Relaxed structures from a DFT study of SiI2N(C(CH3)(NCH3))(CH3) adsorbed on Sc/Si-terminated ScSi(010) (axes c < a < b)

They can include metastable forms and reference structures, such as a clean host or a free molecule. Learned potentials proposed many of the starting structures, and made any amorphous part.

A slab (C4H9I2N2Sc32Si33), relaxed in rev-vdW-DF2 with the first 32 atoms held:
82
Lattice="10.8048 0 0 -0.896 10.7675 0 0 0 25" pbc="T T F"
Sc 0.619 0.673 6
Sc 6.022 0.673 6
Sc 3.096 3.365 6
Sc 8.499 3.365 6
Sc 0.171 6.057 6
Sc 5.574 6.057 6
Sc 2.648 8.749 6
Sc 8.051 8.749 6
Si 3.321 0.673 6.562
Si 8.723 0.673 6.562
Si 0.395 3.365 6.562
Si 5.798 3.365 6.562
Si 2.873 6.057 6.562
Si 8.275 6.057 6.562
Si -0.053 8.749 6.562
Si 5.35 8.749 6.562
Si 4.559 2.019 8.182
Si 9.961 2.019 8.182
Si 1.634 4.711 8.182
Si 7.036 4.711 8.182
Si 4.111 7.403 8.182
Si 9.514 7.403 8.182
Si 1.186 10.095 8.182
Si 6.588 10.095 8.182
Sc 1.858 2.019 8.744
Sc 7.26 2.019 8.744
Sc 4.335 4.711 8.744
Sc 9.738 4.711 8.744
Sc 1.41 7.403 8.744
Sc 6.812 7.403 8.744
Sc 3.887 10.095 8.744
Sc 9.289 10.095 8.744
Sc 9.962 2.014 10.94
Sc 1.617 4.727 10.923
Sc 7.025 4.701 10.948
Sc 4.109 7.417 10.933
Sc 9.515 7.394 10.941
Sc 1.205 10.105 10.942
Sc 6.598 10.088 10.927
Sc 4.556 2.026 10.96
Si 1.856 2.028 11.496
Si 7.264 2.014 11.497
Si 4.325 4.723 11.482
Si 9.726 4.703 11.515
Si 1.408 7.42 11.523
Si 6.816 7.391 11.5
Si 3.888 10.1 11.504
Si 9.305 10.085 11.489
Si 0.67 0.643 13.064
Si 6.079 0.622 13.082
Si 8.444 3.374 13.129
Si 3.035 3.455 13.055
Si 8.064 8.75 13.145
Si 0.158 6.045 13.167
Si 5.562 6.03 13.17
Si 2.658 8.803 13.162
Sc 8.785 0.684 13.647
Sc 2.859 6.089 13.581
Sc 8.262 6.059 13.604
Sc 5.376 8.726 13.576
Sc 0.36 3.309 13.684
Sc -0.039 8.759 13.676
Sc 5.649 3.256 13.769
Sc 3.385 0.896 13.98
N 4.618 2.243 15.364
C 3.291 2.141 15.845
H 6.591 2.96 15.84
H 3.937 10.592 16.033
I 10.072 1.949 16.175
H 2.915 4.218 16.168
N 2.919 0.747 16.277
C 5.771 2.317 16.268
H 6.27 1.349 16.465
I -0.189 8.755 16.6
C 2.818 3.267 16.724
C 3.121 10.63 16.777
H 2.739 9.605 16.896
H 1.767 3.17 17.04
H 5.514 2.793 17.23
Si 1.495 0.513 17.369
H 4.446 0.207 17.735
H 3.421 3.367 17.651

A slab (C4H9I2N2Sc32Si33), relaxed in rev-vdW-DF2 with the first 32 atoms held:
82
Lattice="10.8048 0 0 -0.896 10.7675 0 0 0 25" pbc="T T F"
Sc 0.619 0.673 6
Sc 6.022 0.673 6
Sc 3.096 3.365 6
Sc 8.499 3.365 6
Sc 0.171 6.057 6
Sc 5.574 6.057 6
Sc 2.648 8.749 6
Sc 8.051 8.749 6
Si 3.321 0.673 6.562
Si 8.723 0.673 6.562
Si 0.395 3.365 6.562
Si 5.798 3.365 6.562
Si 2.873 6.057 6.562
Si 8.275 6.057 6.562
Si -0.053 8.749 6.562
Si 5.35 8.749 6.562
Si 4.559 2.019 8.182
Si 9.961 2.019 8.182
Si 1.634 4.711 8.182
Si 7.036 4.711 8.182
Si 4.111 7.403 8.182
Si 9.514 7.403 8.182
Si 1.186 10.095 8.182
Si 6.588 10.095 8.182
Sc 1.858 2.019 8.744
Sc 7.26 2.019 8.744
Sc 4.335 4.711 8.744
Sc 9.738 4.711 8.744
Sc 1.41 7.403 8.744
Sc 6.812 7.403 8.744
Sc 3.887 10.095 8.744
Sc 9.289 10.095 8.744
Sc 4.532 2.015 10.945
Sc 9.977 2.014 10.922
Sc 1.662 4.694 10.94
Sc 7.029 4.731 10.922
Sc 4.119 7.386 10.935
Sc 6.576 10.075 10.925
Sc 9.514 7.434 10.956
Sc 1.161 10.088 10.961
Si 9.771 4.757 11.44
Si 7.225 1.981 11.463
Si 4.351 4.693 11.541
Si 1.417 7.397 11.493
Si 6.817 7.404 11.511
Si 3.869 10.089 11.498
Si 9.274 10.114 11.514
Si 1.855 2.015 11.566
Si 8.493 3.386 12.866
Si 5.994 0.674 13.103
Si 0.21 6.021 13.085
Si 2.64 8.726 13.133
Si 8.027 8.794 13.096
Si 0.579 0.656 13.156
Si 3.124 3.358 13.202
Si 5.612 6.053 13.171
Sc 2.882 6.052 13.598
Sc 5.339 8.756 13.592
Sc 0.308 3.34 13.705
Sc 3.308 0.643 13.756
Sc 8.676 0.801 13.79
Sc 5.961 3.358 13.783
Sc 8.359 6.069 13.772
Sc -0.078 8.693 13.767
Si 8.648 3.695 15.172
N 7.849 0.749 15.89
N 6.988 2.899 15.893
H 5.89 4.705 15.913
H 7.713 9.558 15.874
I 9.763 7.481 16.211
I 3.047 0.358 16.5
C 7.169 1.668 16.52
C 7.156 10.222 16.547
C 6.141 3.88 16.609
H 6.197 9.733 16.8
H 5.207 3.419 16.961
H 6.663 4.359 17.455
H 7.756 10.308 17.468
H 5.522 1.37 17.866
C 6.618 1.487 17.903
H 7.031 0.601 18.392
H 6.842 2.364 18.526

A slab (C4H9I2N2Sc32Si33), relaxed in rev-vdW-DF2 with the first 32 atoms held:
82
Lattice="10.8048 0 0 -0.896 10.7675 0 0 0 25" pbc="T T F"
Sc 0.619 0.673 6
Sc 6.022 0.673 6
Sc 3.096 3.365 6
Sc 8.499 3.365 6
Sc 0.171 6.057 6
Sc 5.574 6.057 6
Sc 2.648 8.749 6
Sc 8.051 8.749 6
Si 3.321 0.673 6.562
Si 8.723 0.673 6.562
Si 0.395 3.365 6.562
Si 5.798 3.365 6.562
Si 2.873 6.057 6.562
Si 8.275 6.057 6.562
Si -0.053 8.749 6.562
Si 5.35 8.749 6.562
Si 4.559 2.019 8.182
Si 9.961 2.019 8.182
Si 1.634 4.711 8.182
Si 7.036 4.711 8.182
Si 4.111 7.403 8.182
Si 9.514 7.403 8.182
Si 1.186 10.095 8.182
Si 6.588 10.095 8.182
Sc 1.858 2.019 8.744
Sc 7.26 2.019 8.744
Sc 4.335 4.711 8.744
Sc 9.738 4.711 8.744
Sc 1.41 7.403 8.744
Sc 6.812 7.403 8.744
Sc 3.887 10.095 8.744
Sc 9.289 10.095 8.744
Sc 9.965 2.01 10.94
Sc 1.62 4.742 10.927
Sc 4.091 7.42 10.938
Sc 9.51 7.383 10.931
Sc 1.2 10.109 10.946
Sc 6.586 10.078 10.922
Sc 4.569 2.025 10.967
Sc 7.035 4.676 10.955
Si 4.339 4.731 11.449
Si 1.863 2.038 11.481
Si 7.278 1.996 11.52
Si 9.727 4.693 11.537
Si 1.393 7.434 11.535
Si 6.8 7.37 11.475
Si 3.877 10.102 11.527
Si 9.293 10.074 11.481
Si 0.674 0.674 13.04
Si 3.076 3.47 13.009
Si 6.084 0.61 13.104
Si 8.032 8.7 13.082
Si 8.479 3.324 13.188
Si 5.56 6.011 13.159
Si 0.15 6.077 13.186
Si 2.626 8.816 13.198
Sc 8.251 6.039 13.6
Sc 2.862 6.089 13.586
Sc 5.365 8.704 13.577
Sc 8.803 0.599 13.674
Sc 0.412 3.331 13.666
Sc -0.103 8.802 13.686
Sc 5.679 3.248 13.767
Sc 3.355 0.951 13.987
N 4.528 2.237 15.334
C 3.186 2.485 15.746
H 3.352 4.609 15.778
Si 0.733 1.71 15.896
H 6.558 2.614 15.928
N 2.464 1.283 16.182
I 9.46 10.035 16.209
C 5.62 2.132 16.314
C 2.972 3.806 16.447
H 5.916 1.092 16.54
H 1.928 4.02 16.715
H 3.975 0.166 17.172
H 5.386 2.652 17.257
C 2.955 0.531 17.356
H 3.565 3.888 17.381
H 1.411 10.428 17.529
H 2.95 1.156 18.265
I -0.134 2.537 18.254

A slab (C4H9I2N2Sc32Si33), relaxed in rev-vdW-DF2 with the first 32 atoms held:
82
Lattice="10.8048 0 0 -0.896 10.7675 0 0 0 25" pbc="T T F"
Sc 0.619 0.673 6
Sc 6.022 0.673 6
Sc 3.096 3.365 6
Sc 8.499 3.365 6
Sc 0.171 6.057 6
Sc 5.574 6.057 6
Sc 2.648 8.749 6
Sc 8.051 8.749 6
Si 3.321 0.673 6.562
Si 8.723 0.673 6.562
Si 0.395 3.365 6.562
Si 5.798 3.365 6.562
Si 2.873 6.057 6.562
Si 8.275 6.057 6.562
Si -0.053 8.749 6.562
Si 5.35 8.749 6.562
Si 4.559 2.019 8.182
Si 9.961 2.019 8.182
Si 1.634 4.711 8.182
Si 7.036 4.711 8.182
Si 4.111 7.403 8.182
Si 9.514 7.403 8.182
Si 1.186 10.095 8.182
Si 6.588 10.095 8.182
Sc 1.858 2.019 8.744
Sc 7.26 2.019 8.744
Sc 4.335 4.711 8.744
Sc 9.738 4.711 8.744
Sc 1.41 7.403 8.744
Sc 6.812 7.403 8.744
Sc 3.887 10.095 8.744
Sc 9.289 10.095 8.744
Sc 4.586 2.021 10.937
Sc 9.946 2.008 10.925
Sc 1.628 4.716 10.903
Sc 4.099 7.435 10.938
Sc 1.174 10.066 10.945
Sc 6.566 10.103 10.933
Sc 7.062 4.712 10.978
Sc 9.501 7.376 10.961
Si 1.832 1.977 11.471
Si 7.265 2.032 11.535
Si 9.747 4.687 11.51
Si 4.37 4.761 11.453
Si 1.402 7.4 11.522
Si 6.804 7.403 11.495
Si 3.866 10.116 11.535
Si 9.277 10.082 11.492
Si 3.124 3.361 12.883
Si 0.603 0.646 13.12
Si 8.56 3.351 13.14
Si 0.177 6.009 13.096
Si 5.57 6.079 13.116
Si 8.014 8.745 13.106
Si 6.012 0.701 13.184
Si 2.622 8.768 13.17
Sc 8.725 0.661 13.595
Sc 2.864 6.002 13.637
Sc 5.336 8.754 13.59
Sc 0.559 3.345 13.745
Sc -0.108 8.7 13.719
Sc 3.31 0.792 13.789
Sc 5.772 3.419 13.839
Sc 8.277 6.053 13.869
Si 3.156 3.749 15.191
N 2.616 0.791 15.914
N 1.528 2.836 15.864
H 0.4 4.63 15.884
H 3.022 9.931 16.119
I 7.121 4.6 16.232
I 9.8 7.754 16.265
C 1.752 1.605 16.466
C 0.592 3.761 16.545
C 2.182 10.386 16.666
H 10.431 3.287 16.773
H 1.405 9.61 16.766
H 1.017 4.189 17.469
H -0.065 1.347 17.574
C 1.022 1.289 17.738
H 2.548 10.664 17.667
H 1.251 0.284 18.101
H 1.265 2.019 18.527

A slab (C4H9I2N2Sc32Si33), relaxed in rev-vdW-DF2 with the first 32 atoms held:
82
Lattice="10.8048 0 0 -0.896 10.7675 0 0 0 25" pbc="T T F"
Sc 0.619 0.673 6
Sc 6.022 0.673 6
Sc 3.096 3.365 6
Sc 8.499 3.365 6
Sc 0.171 6.057 6
Sc 5.574 6.057 6
Sc 2.648 8.749 6
Sc 8.051 8.749 6
Si 3.321 0.673 6.562
Si 8.723 0.673 6.562
Si 0.395 3.365 6.562
Si 5.798 3.365 6.562
Si 2.873 6.057 6.562
Si 8.275 6.057 6.562
Si -0.053 8.749 6.562
Si 5.35 8.749 6.562
Si 4.559 2.019 8.182
Si 9.961 2.019 8.182
Si 1.634 4.711 8.182
Si 7.036 4.711 8.182
Si 4.111 7.403 8.182
Si 9.514 7.403 8.182
Si 1.186 10.095 8.182
Si 6.588 10.095 8.182
Sc 1.858 2.019 8.744
Sc 7.26 2.019 8.744
Sc 4.335 4.711 8.744
Sc 9.738 4.711 8.744
Sc 1.41 7.403 8.744
Sc 6.812 7.403 8.744
Sc 3.887 10.095 8.744
Sc 9.289 10.095 8.744
Sc 4.554 2.023 10.926
Sc 1.649 4.682 10.938
Sc 7.05 4.765 10.936
Sc 4.111 7.367 10.926
Sc 9.503 7.412 10.95
Sc 1.158 10.074 10.938
Sc 6.59 10.12 10.931
Sc 9.991 2.021 10.952
Si 1.874 1.991 11.539
Si 7.301 2.087 11.47
Si 4.353 4.696 11.531
Si 9.748 4.714 11.484
Si 1.406 7.385 11.485
Si 6.803 7.433 11.523
Si 3.852 10.052 11.454
Si 9.281 10.109 11.518
Si 6.018 0.699 12.882
Si 0.655 0.616 13.133
Si 8.491 3.437 13.102
Si 0.204 6.005 13.082
Si 2.615 8.713 13.141
Si 8.005 8.831 13.114
Si 3.095 3.346 13.166
Si 5.59 6.068 13.168
Sc 2.871 6.04 13.585
Sc 5.309 8.801 13.642
Sc 3.428 0.649 13.722
Sc 0.366 3.304 13.732
Sc 5.827 3.317 13.749
Sc 8.336 6.157 13.72
Sc -0.113 8.663 13.721
Sc 8.709 0.796 13.836
Si 6.13 0.335 15.158
N 4.44 1.099 15.84
H 2.568 9.994 15.797
N 5.285 3.251 15.919
H 6.36 5.039 16.112
I 10.175 2.186 16.24
I 9.524 7.415 16.183
C 3.565 0.091 16.482
C 4.527 2.339 16.467
H 2.562 0.493 16.695
C 5.585 4.481 16.655
H 4.71 5.149 16.739
H 3.105 10.451 17.41
H 2.678 2.48 17.541
C 3.761 2.549 17.74
H 5.977 4.269 17.663
H 3.961 3.53 18.178
H 4.003 1.775 18.485
